Relaxed structures: P63/mmc MoTe2(0001) on C2/m ZnV2O6(201)

3 cells of MoTe2(0001) on 1 of ZnV2O6(201), with [11-20] along [010]; the film is strained by +1.1% and −1.4% in the plane and +0.2% along its normal. The learned potential PET-MAD placed the film on the substrate, for up to three pairs of terminations. DFT then relaxed up to 6 Å on each side of the interface, with the rest of the substrate held and the rest of the film rigid, and the same atoms of each slab alone.

The interface (12 Mo, 42 O, 24 Te, 14 V and 7 Zn atoms), relaxed in r2SCAN+rVV10:
99
Lattice="3.4955 0 0 -1.7477 9.3169 0 0 0 61.44" pbc="T T F"
O 1.748 5.469 6.504
O 1.751 0.745 7.786
V 1.747 5.841 8.024
O 1.75 8.038 8.053
O 0 6.45 8.325
V 0.003 8.515 8.453
Zn 1.753 2.443 8.654
O 1.747 4.314 8.873
O 0.003 2.043 9.67
O 0.005 8.761 10.101
O 1.748 6.482 10.693
O -0.001 4.441 11.157
V 0.002 2.352 11.33
Zn 1.756 8.309 11.345
V 1.746 4.988 11.404
O 1.748 2.84 11.521
O 0.001 0.83 12.044
O 0 7.824 12.596
O 1.748 5.269 13.052
O 0 2.95 13.612
O 1.748 0.911 14.141
V 0 8.131 14.239
Zn 0 4.784 14.305
V 0 1.438 14.371
O 1.748 8.657 14.469
O 0 6.618 14.998
O 1.748 4.299 15.558
O 0 1.744 16.015
O 0 8.742 16.575
O 1.748 6.703 17.104
V 1.748 4.605 17.202
Zn 1.748 1.259 17.268
V 0 7.229 17.333
O 0 5.132 17.431
O 1.748 3.093 17.96
O 0 0.774 18.521
O 0 7.536 18.977
O 1.748 5.217 19.537
O 0 3.178 20.067
V 0 1.08 20.164
Zn 1.748 7.051 20.23
V 1.748 3.704 20.296
O 1.748 1.606 20.394
O 1.748 8.884 20.923
O 0 6.565 21.483
O 1.748 4.001 21.932
O 0 1.691 22.471
O 0 8.973 23.008
V 0 6.837 23.132
V 0 0.16 23.167
Zn 0.002 3.518 23.176
O 1.748 7.378 23.348
O 0.001 5.335 23.86
O 1.748 3.042 24.434
O 0 0.46 24.849
O 0 7.514 25.533
Zn 1.748 0.083 25.83
V 1.749 3.298 26.077
O 1.748 5.381 26.099
V 0.001 5.987 26.36
O 0.001 3.804 26.476
O 1.749 1.761 26.768
O 0.002 6.399 27.892
Te 0.013 2.289 30.098
Te 1.759 5.335 30.126
Te 0.013 8.525 30.078
Mo 1.76 1.244 31.899
Mo 0.011 4.323 31.928
Mo 1.76 7.442 31.86
Te 0.013 2.267 33.707
Te 1.76 5.403 33.696
Te 0.013 8.482 33.658
Te 1.761 1.229 37.155
Te 0.013 4.335 37.155
Te 1.761 7.441 37.155
Mo 0.013 2.276 38.953
Mo 1.761 5.381 38.953
Mo 0.013 8.487 38.953
Te 1.76 1.23 40.751
Te 0.012 4.335 40.751
Te 1.76 7.441 40.751
Te 0.01 2.277 44.288
Te 1.758 5.383 44.288
Te 0.01 8.489 44.288
Mo 1.758 1.231 46.086
Mo 0.01 4.337 46.086
Mo 1.758 7.442 46.086
Te 0.011 2.277 47.883
Te 1.759 5.383 47.883
Te 0.011 8.489 47.883
Te 1.764 1.212 51.363
Te 0.016 4.318 51.363
Te 1.764 7.423 51.363
Mo 0.017 2.255 53.158
Mo 1.764 5.361 53.158
Mo 0.017 8.466 53.158
Te 1.766 1.211 54.949
Te 0.018 4.316 54.949
Te 1.766 7.422 54.949

The strained slab of P63/mmc MoTe2(0001) alone (12 Mo and 24 Te atoms), relaxed in r2SCAN+rVV10:
36
Lattice="3.4955 0 0 -1.7477 9.3169 0 0 0 38.4" pbc="T T F"
Te 0.021 2.314 6.766
Te 1.768 5.42 6.766
Te 0.021 8.526 6.766
Mo 1.768 1.269 8.558
Mo 0.02 4.374 8.557
Mo 1.767 7.48 8.558
Te 0.021 2.315 10.354
Te 1.768 5.419 10.354
Te 0.021 8.526 10.354
Te 1.761 1.242 13.84
Te 0.013 4.347 13.84
Te 1.761 7.453 13.84
Mo 0.013 2.288 15.638
Mo 1.761 5.394 15.638
Mo 0.013 8.499 15.638
Te 1.76 1.242 17.436
Te 0.012 4.348 17.436
Te 1.76 7.453 17.436
Te 0.01 2.29 20.974
Te 1.758 5.395 20.974
Te 0.01 8.501 20.974
Mo 1.758 1.243 22.771
Mo 0.01 4.349 22.771
Mo 1.758 7.455 22.771
Te 0.011 2.29 24.568
Te 1.759 5.395 24.568
Te 0.011 8.501 24.568
Te 1.764 1.225 28.048
Te 0.016 4.33 28.048
Te 1.764 7.436 28.048
Mo 0.017 2.268 29.844
Mo 1.764 5.373 29.844
Mo 0.017 8.479 29.844
Te 1.766 1.223 31.634
Te 0.018 4.329 31.634
Te 1.766 7.434 31.634
